Relaxed point defects in LaRuSi3 (I4mm)

Each is one defect in a periodic cell, named by the atoms that it adds and removes. Nearby atoms may have rearranged, and its site needn't be the most stable one. Unless it was free, the lattice is the bulk crystal's, which may come from another functional.

One La vacancy (La9Ru10Si30), relaxed in r2SCAN:
49
Lattice="-8.5236 4.2618 0 -6.3927 -6.3927 -4.9885 -4.2618 0 9.977" pbc="T T T"
Ru -8.524 -4.275 -3.433
Si -10.656 -4.251 -2.395
Si -6.395 -4.297 -2.407
Si -12.805 -2.13 -2.411
Si -8.518 -2.134 -2.405
Si -10.655 -0.044 -2.413
Si -14.91 -2.126 -0.811
Si -10.661 -2.128 -0.834
Si -6.394 -2.131 -0.825
Si -10.566 2.244 -0.804
La -8.515 -4.259 0.001
La -12.761 0.021 -0.027
La -8.525 0.023 -0.027
La -4.269 0.02 -0.017
Ru -14.917 -2.136 1.547
Ru -10.648 -2.136 1.537
Ru -6.389 -2.129 1.551
Ru -10.654 2.141 1.552
Ru -6.396 2.133 1.554
Si -10.655 -4.269 2.635
Si -17.057 -2.148 2.63
Si -12.782 -2.108 2.581
Si -8.523 -2.111 2.595
Si -4.261 -2.143 2.598
Si -14.869 -0.004 2.587
Si -10.641 0.001 2.581
Si -6.425 0.002 2.596
Si -2.084 0 2.59
Si -8.525 2.17 2.581
Si -12.704 -4.359 4.184
Si -8.623 -4.378 4.187
Si -12.788 -0.007 4.155
Si -8.527 0.003 4.159
Si -4.258 -0.005 4.194
La -14.914 -2.153 4.958
La -10.661 -2.157 4.959
La -6.42 -2.157 4.973
La -10.655 2.127 4.978
La -6.394 2.133 4.98
Ru -8.532 -4.266 6.538
Ru -12.787 0.002 6.526
Ru -8.527 0 6.529
Ru -4.274 -0.002 6.551
Si -8.567 -2.129 7.573
Si -10.658 -0.029 7.578
Si -6.4 0.003 7.624
Si -12.791 2.134 7.618
Si -8.528 2.128 7.583
Si -10.75 2.227 9.173

One Ru vacancy (La10Ru9Si30), relaxed in r2SCAN:
49
Lattice="-8.5236 4.2618 0 -6.3927 -6.3927 -4.9885 -4.2618 0 9.977" pbc="T T T"
Ru -8.549 -4.241 -3.459
Si -10.655 -4.287 -2.367
Si -6.401 -4.251 -2.434
Si -12.798 -2.133 -2.426
Si -8.492 -2.13 -2.376
Si -10.65 0.022 -2.387
Si -14.915 -2.128 -1.058
Si -10.63 -2.149 -0.805
Si -6.4 -2.112 -0.818
Si -10.66 2.126 -0.824
La -8.502 -4.28 -0.002
La -12.805 -4.249 -0.01
La -12.795 -0.008 -0.043
La -8.529 -0.002 -0.004
La -4.264 -0.018 -0.012
La -0.022 -0.003 0.023
Ru -6.379 2.111 1.547
Ru -6.39 -2.195 1.555
Ru -10.709 -2.12 1.558
Ru -10.677 2.113 1.551
Si -10.667 -4.258 2.604
Si -8.542 -2.132 2.577
Si -4.267 -2.133 2.619
Si -12.842 -1.99 2.618
Si -14.769 -0.054 2.627
Si -10.663 0.003 2.615
Si -6.4 -0.033 2.584
Si -2.147 0.007 2.559
Si -8.525 2.123 2.563
Si -17.04 -2.174 2.661
Si -8.519 -4.287 4.149
Si -12.811 -4.239 4.147
Si -12.768 0.019 4.219
Si -8.537 -0.022 4.161
Si -4.289 0.011 4.18
La -14.912 -2.121 5.033
La -10.65 -2.128 4.978
La -6.389 -2.122 4.978
La -10.629 2.163 4.979
Ru -8.508 -4.25 6.514
Ru -8.528 0.049 6.537
Ru -12.775 0.006 6.563
Ru -4.221 0 6.55
Si -8.525 -2.107 7.561
Si -10.649 -0.008 7.605
Si -6.38 0 7.574
Si -12.786 2.137 7.605
Si -8.548 2.157 7.63
Si -10.644 2.148 9.173

One Si vacancy (La10Ru10Si29), relaxed in r2SCAN:
49
Lattice="-8.5236 4.2618 0 -6.3927 -6.3927 -4.9885 -4.2618 0 9.977" pbc="T T T"
La -14.917 -2.136 -4.916
Ru -8.503 -4.279 -3.42
Si -10.651 -4.251 -2.388
Si -6.383 -3.997 -2.446
Si -12.508 -2.139 -2.437
Si -8.451 -2.124 -2.407
Si -10.633 -0.045 -2.395
Si -10.639 -2.157 -0.804
Si -6.39 -2.139 -0.81
Si -10.663 2.123 -0.803
La -12.787 -4.261 0.012
La -8.518 -4.275 0.008
La -12.771 -0.007 0.023
La -8.522 -0.032 -0.047
La -4.297 0.006 -0.033
Ru -14.917 -2.121 1.644
Ru -10.64 -2.144 1.56
Ru -6.398 -2.133 1.557
Ru -10.649 2.147 1.569
Ru -6.405 2.139 1.568
Si -2.4 0.002 2.548
Si -8.527 1.869 2.542
Si -10.643 -4.268 2.628
Si -8.516 -2.157 2.61
Si -17.061 -2.127 2.638
Si -12.765 -2.137 2.603
Si -4.278 -2.071 2.607
Si -14.92 0.018 2.626
Si -10.601 -0.007 2.592
Si -6.449 -0.011 2.599
Si -12.77 -4.268 4.188
Si -8.521 -4.271 4.196
Si -12.763 0.035 4.168
Si -8.518 0.009 4.186
Si -4.275 0.01 4.199
La -14.866 -2.131 4.966
La -10.639 -2.098 4.952
La -6.4 -2.13 4.991
La -10.638 2.158 5.006
Ru -12.765 0.011 6.533
Ru -8.528 -4.283 6.567
Ru -8.515 0.008 6.553
Ru -4.267 0.002 6.567
Si -8.544 -2.126 7.591
Si -10.644 0.034 7.588
Si -6.392 -0.016 7.618
Si -12.783 2.135 7.606
Si -8.514 2.129 7.606
Si -10.656 2.144 9.176
